Relaxed crystal structures

Fe2V4O13 (P4/m), relaxed in r2SCAN+U:
{"group": "P4/m", "cell": {"a": 7.408, "c": 7.459}, "sites": [["Fe", "2g", 0, 0, 0.2363], ["V", "4k", 0.2316, 0.3024, 0.5], ["O", "1a", 0, 0, 0], ["O", "8l", 0.1287, 0.222, 0.3198], ["O", "4k", 0.459, 0.2294, 0.5]]}

Fe2W2O9 (I4/m), relaxed in r2SCAN+U:
{"group": "I4/m", "cell": {"a": 6.519, "c": 13.506}, "sites": [["Fe", "4e", 0, 0, 0.1308], ["W", "4d", 0, 0.5, 0.25], ["O", "2a", 0, 0, 0], ["O", "16i", 0.0629, 0.2863, 0.1744]]}

Fe2Mo2O9 (I4/m), relaxed in r2SCAN+U:
{"group": "I4/m", "cell": {"a": 6.487, "c": 13.456}, "sites": [["Fe", "4e", 0, 0, 0.1313], ["Mo", "4d", 0, 0.5, 0.25], ["O", "2a", 0, 0, 0], ["O", "16i", 0.0653, 0.2872, 0.1746]]}

Fe2V4O13 (C2/m), relaxed in r2SCAN+U:
{"group": "C2/m", "cell": {"a": 13.753, "b": 5.841, "c": 11.104, "beta": 114.4}, "sites": [["Fe", "4i", 0.349, 0, 0.1867], ["V", "4i", 0.9107, 0, 0.0767], ["V", "4i", 0.2384, 0, 0.4047], ["O", "2a", 0, 0, 0], ["O", "4i", 0.7874, 0, 0.9527], ["O", "8j", 0.9195, 0.24, 0.1664], ["O", "4i", 0.3363, 0, 0.3449], ["O", "4f", 0.25, 0.25, 0.5], ["O", "4i", 0.1252, 0, 0.2817]]}

Fe2V4O13 (P4/m), relaxed in r2SCAN:
{"group": "P4/m", "cell": {"a": 7.394, "c": 7.381}, "sites": [["Fe", "2g", 0, 0, 0.2372], ["V", "4k", 0.2309, 0.3027, 0.5], ["O", "1a", 0, 0, 0], ["O", "8l", 0.1276, 0.2222, 0.3179], ["O", "4k", 0.4584, 0.2289, 0.5]]}

Fe2V4O13 (P-1), relaxed in r2SCAN+U:
{"group": "P-1", "cell": {"a": 5.225, "b": 7.294, "c": 9.679, "alpha": 102.71, "beta": 76.01, "gamma": 91.91}, "sites": [["Fe", "2i", 0.8297, 0.7738, 0.8191], ["V", "2i", 0.3388, 0.0803, 0.8085], ["V", "2i", 0.3632, 0.4794, 0.6813], ["O", "2i", 0.1459, -0.0915, 0.7482], ["O", "2i", 0.6274, -0.0147, 0.8071], ["O", "2i", 0.8107, 0.8074, 1.0188], ["O", "2i", 0.0444, 0.5426, 0.7296], ["O", "2i", 0.5239, 0.6167, 0.7914], ["O", "2i", 0.3937, 0.2449, 0.692], ["O", "1h", 0.5, 0.5, 0.5]]}

Fe2V4O13 (P2/m), relaxed in r2SCAN+U:
{"group": "P2/m", "cell": {"a": 7.554, "b": 9.226, "c": 5.27, "beta": 88.84}, "sites": [["Fe", "2i", 0, 0.1916, 0], ["V", "4o", 0.2746, 0.313, 0.5068], ["O", "1a", 0, 0, 0], ["O", "4o", 0.1628, 0.2221, 0.296], ["O", "4o", 0.1856, 0.2861, 0.7948], ["O", "2l", 0.5, 0.2603, 0.5], ["O", "2n", 0.2647, 0.5, 0.4327]]}

Fe2V4O13 (P-4), relaxed in r2SCAN+U:
{"group": "P-4", "cell": {"a": 7.401, "c": 7.464}, "sites": [["Fe", "2e", 0, 0, 0.2362], ["V", "4h", 0.2327, 0.3011, 0.4881], ["O", "1a", 0, 0, 0], ["O", "4h", 0.1366, 0.2299, 0.3013], ["O", "4h", 0.1231, 0.2113, 0.6604], ["O", "4h", 0.4606, 0.2292, 0.4965]]}
